Relaxed point defects in LaAgAl2 (Cmcm)

Each is one defect in a periodic cell, named by the atoms that it adds and removes. Nearby atoms may have rearranged, and its site needn't be the most stable one. Unless it was free, the lattice is the bulk crystal's, which may come from another functional.

One La vacancy (Ag12Al24La11), relaxed in r2SCAN:
47
Lattice="-9.0205 0 4.4735 6.7654 9.1568 0 0 0 -13.4206" pbc="T T T"
Ag 2.241 4.604 -12.297
Al 4.529 8.523 -12.302
Al -2.234 3.213 -10.071
Al 2.24 3.208 -10.068
Ag 0.004 4.576 -10.093
La 2.267 7.231 -10.061
Al -2.318 0.619 -10.048
La -4.515 1.937 -7.828
La -0.001 1.951 -7.819
Ag -2.249 4.566 -7.827
Ag 2.247 4.592 -7.835
Al -4.496 5.945 -7.826
Al -0.006 5.945 -7.83
Al -0.01 8.525 -7.832
Al 4.537 8.509 -7.829
Al -6.685 0.611 -5.571
Al -2.234 0.623 -5.592
Al -2.261 3.198 -5.588
Al 2.268 3.214 -5.593
Ag -4.522 4.561 -5.604
Ag 0.004 4.567 -5.594
La -2.247 7.176 -5.578
La 2.262 7.212 -5.594
La -4.503 1.939 -3.353
La 0.014 1.966 -3.361
Ag -2.238 4.581 -3.357
Ag 2.265 4.592 -3.358
Al -4.5 5.918 -3.357
Al 4.558 8.512 -3.351
Al 0.013 5.929 -3.348
Al -0.018 8.511 -3.346
Al -6.778 0.641 -1.122
Al -2.305 0.627 -1.132
Al -2.235 3.222 -1.118
Al 2.258 3.231 -1.117
Ag -4.494 4.569 -1.107
Ag 0.016 4.58 -1.08
La -2.253 7.223 -1.124
La 2.266 7.236 -1.118
La -4.492 1.941 1.119
Ag -2.22 4.587 1.118
Al -4.501 5.93 1.123
Al 0.003 5.982 1.123
Al -0.008 8.551 1.122
Al -6.702 0.64 3.348
Ag -4.497 4.57 3.361
La -2.251 7.203 3.352
